Relaxed structures from a DFT study of an O vacancy near the interface of SiO2 on the polar faces of 4H-SiC

They can include metastable forms and reference structures, such as a clean host or a free molecule. Learned potentials proposed many of the starting structures, and made any amorphous part.

A reaction's end (C91H10O62Si120), relaxed in HSE06:
283
Lattice="11.0972 0 0 -0.4268 11.089 0 -0.8096 0.6209 25.9901" pbc="T T T"
C 4.077 4.614 0.509
C 3.184 7.604 0.632
C 7.981 1.028 0.748
C 4.953 1.613 0.667
C 0.989 5.279 0.736
C 6.172 6.844 0.715
C 8.288 9.017 0.708
C 10.869 0.097 0.78
C 1.905 2.362 0.775
C 10.033 3.032 0.806
C 7.05 3.872 0.792
C 9.206 6.05 0.805
C 0.2 8.272 0.815
C 5.323 9.799 0.791
C 2.337 10.542 0.772
Si 3.646 2.879 1.245
Si 2.77 5.832 1.181
Si 5.752 5.111 1.303
Si 4.891 8.068 1.34
Si 7.051 10.309 1.285
Si 1.477 0.643 1.394
Si 6.615 2.158 1.368
Si 0.625 3.56 1.401
Si 8.756 4.303 1.398
Si -0.208 6.566 1.445
Si 7.872 7.304 1.352
Si 1.913 8.8 1.352
Si 9.997 9.483 1.387
Si 4.052 11.024 1.376
Si 9.651 1.347 1.514
C 2.767 5.825 3.133
C 3.636 2.881 3.172
C 5.742 5.094 3.204
C 7.892 7.302 3.237
C 4.891 8.056 3.224
C 1.92 8.788 3.24
C 7.049 10.296 3.202
C 1.484 0.65 3.272
C 9.617 1.371 3.347
C 6.61 2.135 3.25
C 0.635 3.591 3.276
C 8.751 4.342 3.271
C -0.206 6.554 3.298
C 10.014 9.504 3.268
C 4.05 11.018 3.253
Si 2.357 4.109 3.83
Si 4.463 6.325 3.83
Si 6.606 8.555 3.84
Si 6.186 0.412 3.871
Si 3.2 1.162 3.865
Si 0.226 1.878 3.932
Si 8.314 2.618 3.899
Si 5.324 3.371 3.852
Si 10.46 4.827 3.9
Si 7.452 5.579 3.859
Si 1.512 7.055 3.858
Si 9.596 7.787 3.894
Si 3.621 9.29 3.873
Si 0.633 10.008 3.888
Si 8.74 10.733 3.909
C 2.357 4.11 5.74
C 4.466 6.329 5.733
C 6.602 8.551 5.74
C 6.182 0.402 5.762
C 3.197 1.158 5.767
C 0.213 1.881 5.804
C 8.309 2.617 5.778
C 5.325 3.366 5.751
C 10.455 4.834 5.777
C 7.454 5.582 5.751
C 1.506 7.058 5.753
C 9.596 7.792 5.776
C 3.619 9.289 5.766
C 0.633 10.014 5.782
C 8.735 10.739 5.787
Si 1.494 0.653 6.41
Si 9.59 1.38 6.393
Si 6.597 2.122 6.384
Si 3.625 2.878 6.393
Si 0.653 3.614 6.387
Si 8.739 4.347 6.379
Si 5.741 5.097 6.365
Si 2.775 5.829 6.388
Si -0.204 6.564 6.376
Si 7.876 7.314 6.367
Si 4.896 8.053 6.376
Si 1.919 8.783 6.395
Si 10.021 9.516 6.406
Si 7.026 10.262 6.403
Si 4.049 11.011 6.397
C 5.736 5.1 8.247
C 7.871 7.323 8.243
C 1.489 0.658 8.299
C 9.586 1.378 8.264
C 6.59 2.113 8.266
C 3.624 2.873 8.291
C 0.655 3.616 8.263
C 8.74 4.346 8.256
C 2.769 5.83 8.284
C -0.202 6.57 8.251
C 4.896 8.053 8.271
C 1.916 8.785 8.285
C 10.019 9.523 8.29
C 7.023 10.269 8.294
C 4.044 11.009 8.293
Si 7 3.845 8.841
Si 9.171 6.105 8.829
Si 7.883 0.906 8.925
Si 4.892 1.639 8.947
Si 1.919 2.389 8.93
Si 10.05 3.094 8.854
Si 4.043 4.596 8.921
Si 1.062 5.335 8.915
Si 6.173 6.82 8.893
Si 3.198 7.554 8.92
Si 0.206 8.289 8.907
Si 8.303 9.037 8.913
Si 5.318 9.774 8.93
Si 2.341 10.511 8.922
Si -0.655 11.255 8.915
C 10.06 3.083 10.713
C 6.988 3.835 10.69
C 9.167 6.112 10.676
C 7.884 0.913 10.836
C 1.915 2.4 10.835
C 4.044 4.597 10.825
C 1.058 5.332 10.823
C 6.171 6.82 10.788
C 3.199 7.557 10.824
C 0.198 8.285 10.795
C 8.296 9.04 10.81
C 5.315 9.776 10.834
C 2.334 10.514 10.809
C -0.661 11.265 10.805
C 4.887 1.638 10.874
Si 8.738 4.344 11.093
Si 1.479 0.666 11.414
Si 5.777 5.081 11.389
Si -0.253 6.551 11.401
Si 7.886 7.29 11.393
Si 1.902 8.789 11.421
Si 10.018 9.534 11.401
Si 9.593 1.416 11.461
Si 6.61 2.152 11.463
Si 3.609 2.889 11.504
Si 0.61 3.612 11.462
Si 2.772 5.833 11.455
Si 4.907 8.051 11.467
Si 7.019 10.277 11.462
Si 4.027 10.988 11.492
C 8.743 4.327 12.814
C 1.48 0.669 13.272
C 5.821 5.072 13.267
C -0.283 6.52 13.3
C 7.902 7.261 13.288
C 1.88 8.785 13.293
C 10.017 9.55 13.269
C 9.586 1.444 13.435
C 6.621 2.168 13.396
C 0.57 3.617 13.415
C 2.791 5.848 13.358
C 4.923 8.049 13.404
C 7.009 10.283 13.363
C 4.017 10.969 13.415
C 3.59 2.909 13.463
Si 10.194 4.78 13.848
Si 7.641 5.425 13.789
Si 9.598 7.805 13.846
Si 8.356 2.871 13.876
Si 4.563 6.293 13.916
Si 1.426 7.059 13.891
Si 0.62 10.035 13.884
Si 8.73 10.768 13.941
Si 6.147 0.436 14.022
Si 3.164 1.138 13.973
Si 0.228 1.864 13.995
Si 5.353 3.41 13.967
Si 2.259 4.182 14.04
Si 6.664 8.519 13.971
Si 3.555 9.201 14.037
C 8.712 4.39 15.128
H 1.275 7.133 15.337
O 4.822 6.177 15.541
O 9.541 7.937 15.476
O 0.678 10.201 15.529
O 5.932 0.525 15.639
O 2.957 1.027 15.611
O 5.512 3.633 15.598
O 6.993 8.554 15.601
O 8.743 10.502 15.57
O 0.43 1.645 15.655
O 2.042 4.445 15.658
O 3.325 8.916 15.652
Si 8.49 8.993 16.132
Si 1.526 0.53 16.222
H 8.69 4.428 16.212
Si 5.22 4.94 16.514
H -0.321 6.132 16.7
H -0.302 5.41 16.88
H 10.37 1.716 17.046
Si 2.425 5.11 17.093
O 2.42 6.725 17.081
Si 3.07 8.211 17.107
Si 6.06 0.822 17.233
O 7.395 1.742 17.348
O 3.923 4.603 17.407
O 6.319 5.289 17.638
O 8.753 8.92 17.698
O 4.523 8.116 17.79
O 1.227 11.469 17.82
O 9.981 1.472 17.894
O 5.88 10.422 17.892
O 2.09 9.078 18.061
O 1.574 4.513 18.327
Si 8.594 2.11 18.363
O 8.746 3.733 18.453
O 8.931 6.447 18.72
Si 5.524 9.03 18.651
Si 4.698 2.074 18.882
Si 8.376 7.956 18.936
Si 1.473 10.292 18.937
O 6.77 8.076 19.031
O 3.135 2.527 19.122
O 5.609 3.351 19.244
Si 5.942 4.927 19.218
Si 8.743 5.008 19.456
Si 2.019 3.596 19.603
O 0.062 9.978 19.641
O 8.212 1.424 19.777
H 4.874 5.763 19.755
O 4.796 9.413 20.033
O 5.048 1.015 20.054
O 7.273 5.111 20.128
O 0.666 2.886 20.157
O 2.499 10.645 20.16
O 9.046 8.546 20.267
O 9.892 4.756 20.556
Si 4.064 10.714 20.624
O 2.542 4.551 20.845
Si -0.994 9.63 20.813
Si -0.405 3.508 21.222
Si 8.72 1.125 21.271
O 9.258 10.911 21.323
O 9.639 2.394 21.698
O 1.121 6.621 21.725
O -0.196 8.935 22.04
Si 1.738 5.169 22.124
O 7.39 0.946 22.204
O 4.53 10.75 22.173
O 0.498 4.141 22.427
Si 0.259 7.557 22.729
Si 5.658 11.531 23.048
O 10.035 6.721 23.2
O 2.588 5.441 23.476
O 5.267 1.55 23.864
O 1.204 7.861 24.015
O 8.855 4.438 24.132
O 9.773 2.014 24.334
O 4.168 3.675 24.258
O 5.1 5.978 24.327
O 3.966 8.177 24.286
O 6.707 8.218 24.313
O 2.384 10.088 24.345
O 6.185 10.611 24.254
O 2.664 1.556 24.385
O 8.733 10.362 24.36
O 0.02 11.241 24.353
Si 9.63 5.847 24.488
Si 3.709 5.148 24.61
Si 4.114 2.179 24.774
Si 5.341 7.497 24.839
Si 2.463 8.535 24.769
Si 7.333 9.657 24.841
Si 1.521 11.303 24.92
Si 9.652 11.614 24.908
Si 8.817 3.101 25.073
O -0.065 5.638 25.315
O 7.47 2.12 25.363
O 8.601 6.75 25.365
H 1.012 2.992 25.671
H 6.269 4.477 25.688
H -0.631 8.847 25.711
H 4.485 10.433 25.688

A reaction's end (C91H10O62Si120), relaxed in HSE06:
283
Lattice="11.0972 0 0 -0.4268 11.089 0 -0.8096 0.6209 25.9901" pbc="T T T"
C 4.062 4.619 0.518
C 3.176 7.611 0.643
C 7.972 1.03 0.743
C 4.934 1.623 0.667
C 0.975 5.286 0.735
C 6.158 6.846 0.713
C 8.271 9.019 0.7
C 10.856 0.097 0.784
C 1.892 2.366 0.776
C 10.02 3.039 0.809
C 7.039 3.875 0.788
C 9.187 6.052 0.824
C 0.187 8.274 0.817
C 5.313 9.804 0.792
C 2.324 10.544 0.774
Si 2.757 5.838 1.184
Si 3.631 2.884 1.251
Si 5.741 5.112 1.303
Si 4.883 8.072 1.343
Si 7.04 10.312 1.286
Si 1.466 0.645 1.395
Si 6.603 2.16 1.359
Si 0.614 3.565 1.4
Si 8.743 4.304 1.407
Si -0.221 6.569 1.449
Si 7.857 7.308 1.355
Si 1.9 8.803 1.357
Si 9.983 9.483 1.384
Si 4.04 11.028 1.373
Si 9.64 1.35 1.513
C 2.761 5.826 3.133
C 6.605 2.134 3.244
C 3.63 2.882 3.174
C 5.737 5.094 3.202
C 7.885 7.304 3.238
C 4.888 8.056 3.225
C 1.915 8.788 3.241
C 7.045 10.296 3.2
C 1.479 0.651 3.271
C 9.613 1.371 3.345
C 0.63 3.592 3.275
C 8.745 4.339 3.275
C -0.211 6.554 3.3
C 10.008 9.503 3.265
C 4.045 11.019 3.25
Si 5.321 3.37 3.849
Si 2.353 4.109 3.83
Si 4.459 6.324 3.828
Si 6.602 8.555 3.841
Si 6.182 0.412 3.867
Si 3.196 1.161 3.864
Si 0.222 1.878 3.929
Si 8.309 2.615 3.898
Si 10.456 4.826 3.9
Si 7.447 5.578 3.858
Si 1.509 7.054 3.858
Si 9.591 7.786 3.893
Si 3.618 9.29 3.871
Si 0.629 10.008 3.885
Si 8.737 10.732 3.905
C 5.328 3.362 5.747
C 2.359 4.107 5.738
C 7.456 5.577 5.747
C 4.469 6.325 5.73
C 6.605 8.547 5.737
C 6.185 0.398 5.757
C 3.2 1.154 5.764
C 0.217 1.878 5.8
C 8.311 2.612 5.775
C 10.458 4.83 5.775
C 1.51 7.054 5.751
C 9.6 7.788 5.772
C 3.623 9.286 5.763
C 0.637 10.01 5.777
C 8.739 10.735 5.783
Si 1.498 0.649 6.406
Si 9.595 1.375 6.387
Si 6.6 2.119 6.38
Si 3.629 2.874 6.39
Si 0.657 3.61 6.383
Si 8.743 4.341 6.373
Si 5.745 5.092 6.361
Si 2.779 5.825 6.385
Si -0.199 6.559 6.371
Si 7.879 7.308 6.362
Si 4.901 8.048 6.372
Si 1.924 8.779 6.391
Si 10.027 9.512 6.399
Si 7.03 10.258 6.397
Si 4.053 11.008 6.393
C 8.75 4.337 8.249
C 5.745 5.093 8.242
C -0.19 6.562 8.245
C 7.881 7.311 8.234
C 1.5 0.651 8.293
C 9.597 1.371 8.256
C 6.599 2.108 8.26
C 3.633 2.867 8.287
C 0.665 3.609 8.258
C 2.78 5.823 8.28
C 4.906 8.044 8.265
C 1.929 8.779 8.28
C 10.034 9.516 8.279
C 7.034 10.26 8.286
C 4.055 11.002 8.287
Si 10.061 3.085 8.847
Si 7.011 3.839 8.834
Si 9.184 6.094 8.82
Si 7.894 0.9 8.913
Si 4.902 1.633 8.941
Si 1.931 2.382 8.925
Si 4.055 4.589 8.919
Si 1.075 5.327 8.909
Si 6.184 6.811 8.887
Si 3.21 7.546 8.916
Si 0.221 8.281 8.899
Si 8.32 9.024 8.894
Si 5.328 9.764 8.92
Si 2.354 10.504 8.917
Si -0.643 11.246 8.906
C 10.076 3.071 10.706
C 7.005 3.829 10.683
C 9.189 6.096 10.665
C 7.9 0.903 10.819
C 1.931 2.39 10.828
C 4.062 4.589 10.824
C 1.078 5.321 10.815
C 6.189 6.808 10.782
C 3.218 7.547 10.82
C 0.222 8.273 10.786
C 8.327 9.018 10.78
C 5.332 9.762 10.822
C 2.354 10.505 10.805
C -0.643 11.253 10.796
C 4.902 1.632 10.868
Si 8.756 4.332 11.088
Si 1.497 0.656 11.406
Si 9.609 1.402 11.448
Si 6.627 2.148 11.446
Si 5.795 5.072 11.393
Si -0.231 6.538 11.389
Si 7.91 7.274 11.376
Si 1.924 8.779 11.418
Si 10.041 9.519 11.387
Si 7.054 10.25 11.415
Si 3.623 2.883 11.502
Si 0.626 3.601 11.451
Si 2.79 5.823 11.454
Si 4.926 8.038 11.463
Si 4.049 10.979 11.483
C 8.764 4.314 12.811
C 1.505 0.658 13.263
C 5.843 5.058 13.276
C -0.255 6.505 13.285
C 7.933 7.238 13.265
C 1.911 8.778 13.292
C 10.051 9.53 13.253
C 7.066 10.238 13.284
C 9.604 1.423 13.422
C 6.642 2.161 13.377
C 0.586 3.605 13.4
C 2.812 5.84 13.358
C 4.948 8.031 13.403
C 4.057 10.965 13.417
C 3.602 2.906 13.464
Si 10.219 4.769 13.836
Si 7.665 5.412 13.787
Si 9.627 7.785 13.83
Si 6.239 0.391 13.922
Si 8.38 2.855 13.865
Si 4.583 6.276 13.933
Si 1.447 7.053 13.887
Si 6.7 8.495 13.939
Si 0.647 10.026 13.879
Si 8.76 10.737 13.92
Si 3.187 1.132 13.966
Si 0.244 1.854 13.979
Si 5.366 3.395 13.973
Si 2.261 4.183 14.041
Si 3.59 9.196 14.033
C 8.746 4.38 15.128
H 1.278 7.133 15.331
O 9.576 7.899 15.457
O 0.695 10.207 15.522
O 8.773 10.456 15.546
O 5.933 11.426 15.521
O 2.964 1.032 15.6
O 0.428 1.651 15.64
O 5.482 3.612 15.612
O 4.816 6.141 15.565
O 7.031 8.506 15.565
O 1.98 4.495 15.652
O 3.369 8.935 15.654
Si 8.519 8.949 16.117
Si 1.526 0.545 16.209
H 8.733 4.423 16.214
Si 5.158 4.892 16.556
H 10.187 1.778 16.99
Si 6.237 0.445 17.111
Si 2.352 5.166 17.089
O 2.418 6.779 17.083
Si 3.097 8.254 17.115
H 4.811 0.465 17.398
O 3.826 4.62 17.428
O 7.095 1.749 17.552
H 4.643 2.409 17.717
O 6.209 5.208 17.736
O 8.801 8.848 17.679
O 9.749 1.481 17.793
O 4.553 8.165 17.807
O 6.369 10.179 17.808
O 1.202 11.51 17.81
O 2.103 9.125 18.047
O 1.446 4.618 18.312
Si 8.421 2.118 18.414
O 8.587 3.731 18.579
Si 5.667 8.976 18.637
O 8.979 6.406 18.714
Si 8.439 7.918 18.938
Si 1.495 10.342 18.923
Si 4.439 2.498 19.142
O 6.824 7.947 19.083
O 2.851 2.61 19.424
Si 5.794 5.186 19.351
Si 8.623 5.045 19.528
Si 1.778 3.77 19.668
H 4.837 6.226 19.707
O 0.106 10.035 19.68
O 8.171 1.412 19.837
O 5.216 3.745 19.786
O 5.032 1.172 19.858
O 4.953 9.606 19.929
O 2.561 10.7 20.101
O 0.415 3.075 20.175
O 7.174 5.308 20.184
O 9.105 8.562 20.246
Si 4.13 10.864 20.498
O 9.675 4.845 20.727
Si -0.984 9.682 20.819
O 2.353 4.724 20.867
Si 8.695 1.147 21.322
Si -0.572 3.619 21.34
O 9.25 10.95 21.328
O 9.55 2.437 21.794
O 1.029 6.726 21.792
O -0.239 9.033 22.1
O 4.527 10.904 22.064
Si 1.618 5.273 22.199
O 7.383 0.976 22.266
O 0.383 4.239 22.515
Si 0.18 7.656 22.798
Si 5.628 11.567 23.054
O 9.96 6.807 23.248
O 2.521 5.505 23.522
O 5.244 1.564 23.904
O 8.843 4.447 24.131
O 1.136 7.928 24.081
O 4.087 3.686 24.235
O 6.118 10.58 24.224
O 5.07 5.973 24.328
O 3.938 8.168 24.285
O 6.685 8.213 24.309
O 2.624 1.567 24.389
O 9.796 2.031 24.358
O 2.401 10.109 24.354
O 8.684 10.395 24.354
O 0 11.213 24.363
Si 9.594 5.866 24.5
Si 3.668 5.163 24.619
Si 4.07 2.197 24.778
Si 5.319 7.494 24.837
Si 2.447 8.555 24.787
Si 7.295 9.665 24.83
Si 1.502 11.303 24.923
Si 9.636 11.618 24.914
Si 8.816 3.109 25.075
O -0.093 5.654 25.314
O 7.477 2.111 25.357
O 8.553 6.74 25.385
H 1.002 2.996 25.673
H 6.263 4.485 25.684
H -0.638 8.847 25.713
H 4.477 10.437 25.69
